Relaxed structures: amorphous Si50Ta24Hf21Zr5 oxide

A learned potential made each cell by melting and quenching, and DFT then relaxed it at 0 K.

A cell of the glass, with its volume free (Hf7O68Si16Ta8Zr), relaxed in r2SCAN+rVV10:
100
Lattice="11.2256 0 0 0 11.2256 0 0 0 11.2256" pbc="T T T"
Ta 2.17 1.619 0.025
O 10.049 2.995 0.027
Si 5.139 3.256 0.017
O 5.927 1.828 0.061
Si 9.662 4.576 0.108
O 10.276 0.355 0.27
Hf 4.065 7.213 0.333
O 7.84 7.255 0.485
O 8.117 4.591 0.636
Si 4.896 10.572 0.721
Ta 8.359 10.967 0.883
O 10.701 5.264 1.127
O 6.47 10.553 1.115
O 4.318 9.153 1.319
O 3.9 0.472 1.446
O 5.579 4.074 1.411
Si 0.23 6.671 1.401
O 1.233 2.018 1.52
Ta 7.138 5.977 1.554
O 0.975 9.413 1.717
Hf 10.411 1.822 1.811
O 1.807 6.526 1.861
O 5.407 6.824 1.91
O 8.488 1.232 1.966
O 9.026 9.792 2.224
O 10.595 7.397 2.635
Si 5.043 3.643 2.957
Si 3.947 0.686 3.103
O 9.975 3.267 3.054
O 3.736 4.566 3.078
O 8.04 6.273 3.09
Zr 10.758 9.482 3.071
O 4.763 2.081 3.172
Hf 4.856 8.605 3.241
O 11.108 0.443 3.355
O 0.917 4.643 3.463
Ta 2.411 5.772 3.749
O 4.59 10.56 3.686
O 2.502 0.959 3.781
O 3.461 7.426 3.789
O 6.235 4.034 3.975
Si 10.827 4.024 4.167
O 6.433 8.176 4.306
Si 1.159 0.317 4.396
Hf 9.324 6.92 4.478
O 1.274 9.907 4.452
O 1.094 6.915 4.836
O 9.985 5.198 4.876
O 10.342 8.661 4.955
O 0.061 3.023 5.319
O 2.728 5.051 5.513
Si 6.017 4.352 5.585
O 5.615 5.922 5.592
Si 6.424 7.325 5.693
Ta 1.05 8.435 5.794
O 0.871 0.714 5.933
O 7.991 7.015 5.983
O 4.731 3.477 6.09
O 2.886 8.674 6.233
O 7.316 4.115 6.498
Si 0.681 2.226 6.562
Si 3.25 3.97 6.594
O 5.537 8.182 6.734
O 2.205 2.753 6.801
Si 4.063 8.468 7.336
O 10.169 5.787 7.507
O 0.446 7.984 7.488
O 10.888 2.286 7.79
O 3.431 4.634 8.05
Hf 8.434 4.881 7.964
O 4.21 9.927 8.032
O 3.602 7.236 8.261
O 5.875 0.855 8.489
O 9.682 11.114 8.613
O 7.372 6.252 8.752
O 9.392 8.182 8.796
O 8.435 3.007 8.898
Ta 10.903 6.789 8.872
O 6.713 9.594 8.886
Si 5.425 10.534 8.909
Si 3.023 5.89 8.957
O 1.383 6.013 9.04
Si 9.744 9.71 9.366
Hf 10.131 1.636 9.543
Ta 6.851 2.058 9.577
O 0.114 9.523 9.626
Hf 7.368 7.938 9.806
O 5.872 3.772 9.878
O 9.774 5.357 9.893
O 0.924 1.981 9.988
O 8.103 0.969 10.407
O 5.525 7.679 10.448
O 4.739 10.717 10.372
O 3.579 5.658 10.452
O 2.674 8.295 10.611
O 8.719 9.572 10.641
O 2.111 10.985 10.93
Ta 1.253 9.307 11.1
O 3.564 2.946 11.167
O 0.109 7.482 11.181

A cell of the glass, with its volume free (Hf6O68Si16Ta8Zr2), relaxed in r2SCAN+rVV10:
100
Lattice="11.3201 0 0 0 11.3201 0 0 0 11.3201" pbc="T T T"
O 10.545 3.595 0.014
O 10.16 0.912 0.486
O 1.215 1.869 0.459
O 8.32 5.123 0.552
O 0.812 9.69 0.615
Ta 4.134 7.589 0.713
Si 2.709 1.674 0.986
Si 6.015 10.095 1.007
O 2.992 0.079 1.24
O 0.381 6.228 1.208
Ta 8.123 1.041 1.28
Si 8.54 8.433 1.424
O 4.609 9.289 1.446
O 6.28 0.311 1.466
O 2.345 8.073 1.501
O 5.628 3.437 1.595
O 7.098 9.108 1.711
O 9.817 9.391 1.767
Si 8.561 5.472 2.127
O 4.277 6.265 2.05
Ta 2.107 9.968 2.116
O 8.558 7.083 2.266
O 2.889 2.381 2.388
O 7.9 2.507 2.485
O 9.951 4.84 2.617
Si 0.077 5.606 2.686
O 8.783 0.18 2.815
Si 6.67 3.477 2.823
O 7.297 4.972 2.989
O 0.713 10.755 2.995
O 1.2 4.59 3.195
Si 4.128 6.079 3.671
O 11.193 6.858 3.666
Zr 10.158 10.47 3.752
O 2.832 9.402 3.868
Hf 2.176 3.101 4.039
O 3.94 4.516 4.113
O 6.121 3.093 4.31
O 5.529 6.544 4.324
O 2.863 6.859 4.261
O 9.591 8.852 4.659
O 0.861 1.996 4.925
Si 2.481 8.267 4.995
Si 4.785 3.422 5.117
O 8.729 6.464 5.128
O 3.66 2.311 5.202
O 10.464 0.087 5.443
Ta 6.998 7.051 5.406
Ta 10.538 7.364 5.414
O 0.97 8.339 5.539
O 6.576 8.868 5.612
Si 0.167 1.12 6.086
O 0.023 5.633 6.095
O 3.476 8.257 6.352
O 5.023 4.105 6.572
O 2.463 4.658 6.653
O 3.854 10.936 6.822
O 1.268 0.332 7.007
O 10.632 2.14 7.017
O 6.581 6.427 7.047
Hf 5.285 9.605 6.953
Si 1.042 5.255 7.243
O 10.01 7.725 7.248
Si 3.808 4.482 7.592
Si 2.547 11.071 7.768
O 1.537 6.625 8.042
O 6.538 10.782 7.958
O 0.521 4.138 8.299
O 4.133 5.935 8.293
Ta 3.014 7.784 8.324
Si 10.757 2.916 8.395
O 2.296 9.548 8.403
O 4.878 8.337 8.465
O 3.484 3.308 8.659
O 9.38 3.626 8.889
O 7.384 8.328 8.933
O 2.911 0.716 9.038
Hf 6.211 6.466 9.08
Hf 9.481 7.811 9.094
O 9.287 10.034 9.185
O 8.25 6.07 9.319
O 5.442 1.744 9.505
O 11.209 1.834 9.538
Si 3.857 1.941 9.46
Ta 7.377 10.122 9.479
O 6.029 4.66 9.869
O 11.156 8.707 9.971
O 10.686 6.254 10.082
Ta 9.443 4.881 10.343
O 2.866 7.502 10.392
O 5.894 9.997 10.709
O 5.521 7.168 10.92
Hf 5.981 3.069 10.96
Si 11.093 2.095 11.144
O 3.669 2.28 11.107
Hf 10.19 10.135 11.133
O 7.764 2.344 11.172
O 8.851 8.326 11.155
O 8.199 10.9 11.195
Zr 0.924 7.626 11.274

A cell of the glass, with its volume free (Hf7O70Si16Ta8Zr2), relaxed in r2SCAN+rVV10:
103
Lattice="11.3652 0 0 0 11.3652 0 0 0 11.3652" pbc="T T T"
O 3.794 3.469 0.118
O 9.133 9.374 0.226
O 3.286 7.421 0.275
O 6.878 10.967 0.609
Ta 7.65 5.959 0.72
Hf 1.242 7.216 0.73
O 0.588 9.124 0.825
Ta 1.632 11.13 0.837
O 2.032 1.62 0.856
O 5.326 8.955 0.904
O 6.077 4.942 1.046
O 2.102 5.295 1.083
O 10.967 6.337 1.215
O 7.382 2.184 1.391
Hf 5.264 3.183 1.495
O 7.396 7.58 1.669
Ta 10.223 9.822 1.663
Hf 1.815 3.363 1.803
O 5.032 1.224 2.048
O 8.82 5.084 1.967
O 0.084 11.257 1.993
O 11.312 3.886 2.19
Si 10.419 5.214 2.25
Ta 7.149 0.386 2.282
O 2.936 10.868 2.342
O 8.79 10.888 2.461
O 3.659 3.837 2.743
Si 4.326 0.026 2.904
Hf 5.804 8.244 2.873
O 10.13 8.477 2.946
O 5.695 10.48 3.037
O 1.225 7.63 3.146
O 3.821 8.286 3.127
O 5.536 6.254 3.416
O 1.576 2.255 3.572
O 10.6 5.953 3.712
Si 11.063 7.492 3.826
O 7.403 1.342 3.944
O 5.796 3.404 3.86
Si 2.658 7.655 4.006
Ta 4.517 4.984 4.196
O 2.942 6.071 4.299
O 4.015 0.667 4.387
O 6.819 8.659 4.494
Si 6.793 2.517 4.833
Ta 2.66 1.816 4.941
O 11.003 8.03 5.334
O 2.358 8.513 5.33
O 7.899 3.581 5.374
O 3.294 3.435 5.629
O 7.011 6.527 5.923
O 6.044 1.8 6.089
O 4.904 5.127 6.087
O 9.687 6.064 6.273
O 4.744 8.273 6.277
O 1.875 1.011 6.395
Ta 8.069 5.17 6.399
Ta 6.684 8.584 6.38
Si 10.004 7.674 6.582
O 8.669 8.554 6.651
Si 3.261 8.725 6.687
O 6.369 10.474 6.691
Si 3.724 4.401 6.954
O 3.298 10.308 7.077
Si 6.381 0.654 7.225
O 2.427 5.239 7.304
Si 2.295 0.033 7.681
O 7.907 0.908 7.748
O 10.895 7.574 7.917
O 2.511 7.919 7.859
O 6.467 7.663 8.13
O 0.89 10.775 8.145
O 4.321 3.542 8.163
O 8.06 4.756 8.202
Hf 1.171 6.515 8.212
O 5.421 0.988 8.478
O 11.274 4.674 8.453
O 0.228 1.937 8.751
O 2.842 0.931 8.896
O 9.919 11.192 8.993
Si 8.378 0.203 9.131
Si 0.045 0.355 9.162
Si 0.503 3.414 9.393
Si 5.592 7.285 9.398
Hf 4.235 2.165 9.518
O 4.562 6.041 9.474
O 7.513 10.245 9.46
O 2.06 3.723 9.726
Zr 9.463 4.798 9.693
O 4.827 8.696 9.834
O 1.385 6.468 10.17
O 8.327 1.35 10.305
O 10.826 3.59 10.628
O 6.665 7.141 10.638
O 0.557 0.075 10.657
Zr 3.148 5.254 10.687
O 5.865 2.398 10.844
O 9.054 6.323 10.792
O 8.028 3.927 10.878
Si 7.473 2.423 11.112
Hf 7.192 9.221 11.1
O 3.009 10.07 11.227
Si 4.037 8.829 11.272

A cell of the glass, with its volume free (Hf7O70Si17Ta8Zr), relaxed in r2SCAN+rVV10:
103
Lattice="11.5569 0 0 0 11.5569 0 0 0 11.5569" pbc="T T T"
Ta 3.243 11.478 0.059
O 3.124 3.313 0.358
O 5.765 3.53 0.461
O 9.594 4.191 0.538
O 11.128 1.788 0.639
O 6.741 6.008 0.626
Si 1.684 8.805 0.663
Ta 11.257 11.391 0.671
O 4.443 1.161 0.832
Ta 7.577 4.164 0.759
O 2.975 9.785 0.913
O 0.324 9.631 0.977
O 9.382 11.204 1.009
Si 4.48 2.799 1.07
O 1.671 0.41 1.273
O 7.779 2.223 1.355
Ta 7.722 0.339 1.561
O 1.666 7.519 1.636
O 8.053 4.999 2.423
O 6.674 10.576 2.532
O 4.486 3.032 2.662
O 11.26 0.003 2.825
O 3.842 6.958 2.934
Si 2.251 7.256 3.111
O 8.624 0.444 3.433
Hf 1.641 0.735 3.452
O 3.61 0.812 3.704
O 0.96 2.503 3.74
O 5.931 8.307 3.707
O 8.418 8.911 3.655
Si 8.918 4.886 3.757
Si 6.924 9.596 3.842
Si 4.676 1.991 3.916
O 1.516 6.063 3.891
Si 10.119 0.057 3.974
O 8.972 3.276 4.023
O 10.547 5.076 3.953
O 6.23 1.608 4.099
O 2.111 8.6 4.079
Si 4.872 7.207 4.156
O 5.493 5.725 4.513
O 10.577 7.689 4.668
Zr 10.981 3.179 4.81
Si 9.526 8.863 4.838
O 8.252 5.829 4.886
O 10.218 10.308 4.899
O 10.264 1.27 5.004
Hf 7.973 1.859 5.165
O 4.224 2.973 5.203
O 1.324 0.064 5.297
O 6.863 10.259 5.304
Hf 0.212 6.262 5.369
O 4.043 7.656 5.488
Si 2.579 8.371 5.659
Ta 5.342 4.353 5.776
O 6.925 3.52 5.894
O 0.254 4.372 6.309
O 8.769 8.697 6.313
O 1.521 7.38 6.376
O 2.686 9.745 6.475
O 9.64 2.945 6.561
Hf 8.259 6.711 6.583
Si 1.805 11.08 6.738
O 7.729 0.816 6.763
O 6.418 7.37 6.961
O 10.342 6.638 7.137
Hf 7.766 10.511 7.184
O 4.882 5.234 7.368
O 2.793 0.572 7.537
O 0.598 10.768 7.799
Hf 10.869 3.315 7.949
O 8.035 5.24 7.882
Si 5.304 6.729 7.934
O 0.781 2.025 8.227
O 9.504 10.757 8.153
O 3.975 7.568 8.283
Si 2.189 1.442 8.762
O 6.68 10.39 8.846
Si 10.922 10.464 8.813
Ta 10.778 6.997 8.913
O 10.958 8.825 9.043
O 0.914 6.341 9.141
O 3.065 2.715 9.28
O 10.237 4.849 9.268
Si 8.594 5.275 9.38
O 6.079 6.519 9.381
O 10.05 2.379 9.64
Hf 2.74 7.042 9.731
O 8.99 6.842 9.767
O 2.209 0.494 10.137
O 3.22 5.181 10.057
O 11.137 11.12 10.324
Si 2.617 3.771 10.445
O 7.762 4.368 10.388
Si 6.247 10.441 10.394
O 4.648 10.727 10.546
O 0.978 3.815 10.575
O 1.673 8.418 10.672
Ta 10.797 3.208 11.082
Ta 5.91 7.227 11.097
O 6.597 8.972 11.062
O 4.112 7.358 11.279
O 6.98 11.504 11.397

A cell of the glass, with its volume free (Hf7O70Si16Ta8Zr2), relaxed in r2SCAN+rVV10:
103
Lattice="11.2673 0 0 0 11.2673 0 0 0 11.2673" pbc="T T T"
Hf 7.948 0.618 0.198
O 10.029 1.094 0.183
O 8.798 4.118 0.438
O 0.683 7.215 0.387
O 6.398 7.62 0.528
O 3.994 10.067 0.694
O 4.386 6.054 1.081
O 8.545 10.232 1.221
O 6.654 1.285 1.484
Hf 4.932 2.249 1.65
O 8.543 8 1.664
O 1.777 10.614 1.808
O 0.693 2.355 1.923
Si 8.9 4.833 1.917
O 10.201 5.752 1.928
Si 7.136 7.275 2.01
O 7.508 5.71 2.068
Si 3.401 10.597 2.114
O 3.142 3.516 2.166
O 10.853 8.725 2.23
Ta 0.399 6.981 2.283
Ta 0.47 0.512 2.437
O 3.831 0.837 2.446
Si 9.408 9.496 2.423
O 1.363 5.067 2.55
O 2.243 7.265 2.646
Si 1.596 3.462 2.701
O 5.724 3.706 2.739
Hf 3.43 5.647 2.774
O 10.118 11.038 2.827
O 8.821 3.711 3.046
O 6.214 7.855 3.155
O 3.893 9.645 3.293
O 8.747 9.225 3.88
O 1.18 0.581 4.109
Hf 7.109 3.513 4.062
O 10.992 7.027 4.219
O 1.289 3.171 4.287
O 7.637 1.596 4.5
O 3.711 4.353 4.588
O 4.011 6.823 4.559
Zr 5.101 8.814 4.575
O 7.16 5.25 5.04
O 6.49 10.322 5.171
O 5.666 2.729 5.507
Ta 1.136 1.855 5.655
Si 4.138 3.174 5.703
Hf 8.204 9.172 5.683
O 3.2 1.832 5.84
O 10.581 1.401 5.906
O 1.428 5.895 5.865
O 6.541 7.844 5.878
Ta 3.216 5.797 6.02
O 8.848 7.145 5.997
Ta 11.056 7.324 6.004
Ta 6.991 0.878 6.071
Si 7.368 6.432 6.071
O 3.801 9.586 6.136
O 1.368 8.408 6.255
O 10.25 9.153 6.413
O 8.481 10.988 6.679
O 1.398 0.217 6.865
O 5.379 0.558 7.035
O 3.754 4.191 6.972
Si 2.782 8.622 6.978
Hf 10.603 11.095 7.073
O 1.143 3.017 7.224
O 7.72 2.265 7.315
O 3.524 7.197 7.275
O 10.635 6.052 7.4
Zr 3.535 0.135 7.499
O 6.811 5.887 7.503
O 2.629 9.48 8.325
O 3.339 1.971 8.612
Si 7.25 2.813 8.738
O 5.697 3.206 8.691
O 10.473 0.505 8.889
Si 11.205 6.1 8.899
Ta 1.792 3.29 8.955
O 1.092 5.014 9.127
Si 7.075 5.958 9.073
O 0.513 7.594 9.116
O 7.926 4.419 9.211
O 4.228 10.962 9.395
O 7.895 7.241 9.529
Si 4.395 2.855 9.564
O 10.107 3.067 9.575
O 3.351 4.079 9.786
O 7.692 1.964 9.986
O 5.793 5.75 10.042
O 10.063 5.684 9.981
Si 10.68 1.59 10.069
O 1.008 2.02 10.134
Si 9.304 4.293 10.215
Ta 3.399 9.548 10.249
O 4.247 7.85 10.273
O 7.409 10.372 10.254
Si 0.372 8.365 10.565
O 10.149 8.955 10.581
O 1.532 9.509 10.643
Hf 8.218 8.75 10.913
O 4.732 2.228 10.972
Si 5.124 6.774 11.125

A cell of the glass, with its volume free (Hf7O70Si17Ta8Zr), relaxed in r2SCAN+rVV10:
103
Lattice="11.6475 0 0 0 11.6475 0 0 0 11.6475" pbc="T T T"
O 0.674 0.603 0.127
O 8.093 7.167 0.059
O 4.044 8.053 0.143
O 9.348 9.405 0.056
O 1.676 3.491 0.15
O 9.341 3.205 0.34
Si 2.546 4.801 0.389
Hf 8.611 5.106 0.402
O 6.662 4.587 0.472
O 7.388 1.427 0.77
Si 5.335 3.802 0.888
O 1.758 6.103 0.945
Si 3.618 0.212 1.119
O 3.987 4.689 1.131
O 5.186 0.267 1.516
Hf 8.041 8.699 1.541
Zr 1.088 2.178 1.59
O 1.72 8.225 1.665
O 2.966 10.501 1.701
O 2.815 1.378 1.888
Si 6.278 1.373 1.945
O 11.437 10.42 1.873
O 5.649 2.845 2.178
O 8.955 5.417 2.304
O 6.556 7.45 2.258
O 11.446 6.138 2.354
Si 1.232 6.866 2.511
O 9.474 7.958 2.645
O 11.372 1.215 2.818
O 1.673 3.556 2.889
Hf 1.569 9.783 2.897
Si 9.991 6.458 2.978
O 7.121 9.811 3.04
Si 10.853 11.387 3.117
O 9.262 11.22 3.166
O 6.969 0.855 3.309
O 2.329 6.07 3.439
Si 7.741 11.158 3.712
O 0.725 8.017 3.766
Si 2.029 4.578 4.044
Ta 6.203 7.908 3.991
O 0.023 10.597 4.304
O 10.209 6.314 4.592
O 4.87 9.115 4.623
O 5.405 6.408 4.72
O 2.359 9.642 4.807
O 3.279 4.281 5.034
O 0.711 4.656 4.971
O 7.769 7.913 4.995
O 7.713 11.019 5.292
Si 11.272 5.616 5.612
Hf 0.25 8.856 5.573
Si 3.622 9.116 5.665
Hf 4.205 5.605 6.079
O 10.012 8.824 6.097
O 3.365 7.599 6.309
O 0.4 6.828 6.433
Si 8.579 8.183 6.367
O 10.332 4.631 6.477
O 3.967 10.072 6.906
Si 7.584 10.875 6.87
O 5.56 4.615 7.072
O 8.557 6.759 7.166
O 7.723 9.279 7.226
O 1.219 9.143 7.256
O 7.971 3.668 7.38
O 6.164 11.413 7.386
O 8.784 0.119 7.527
Ta 9.12 5.096 7.839
O 3 5.597 7.899
Hf 1.912 7.501 7.998
Si 4.719 10.988 7.981
O 3.865 0.641 8.381
Ta 6.477 3.975 8.614
O 10.659 5.221 8.946
O 5.807 2.277 9.043
O 3.068 3.265 9.242
Si 3.5 4.85 9.262
Ta 9.134 0.097 9.389
O 3.189 8.089 9.424
O 4.963 10.204 9.384
O 5.084 4.995 9.539
O 7.918 4.968 9.516
O 9.768 7.641 9.49
O 6.562 7.756 9.505
O 10.841 11.006 9.571
O 0.713 7.055 9.715
O 8.015 10.332 9.67
Ta 4.108 1.819 9.89
O 8.384 1.79 9.942
Si 10.848 6.456 9.982
Ta 8.258 8.447 10.294
Ta 5.189 8.673 10.44
O 2.788 5.541 10.551
O 3.536 0.452 11.135
O 0.922 9.415 11.154
Hf 2.134 7.757 11.267
O 4.843 2.756 11.373
O 10.411 5.922 11.406
O 9.633 0.441 11.535
Ta 11.324 10.763 11.48
Si 8.707 1.803 11.578
O 6.583 9.252 11.584
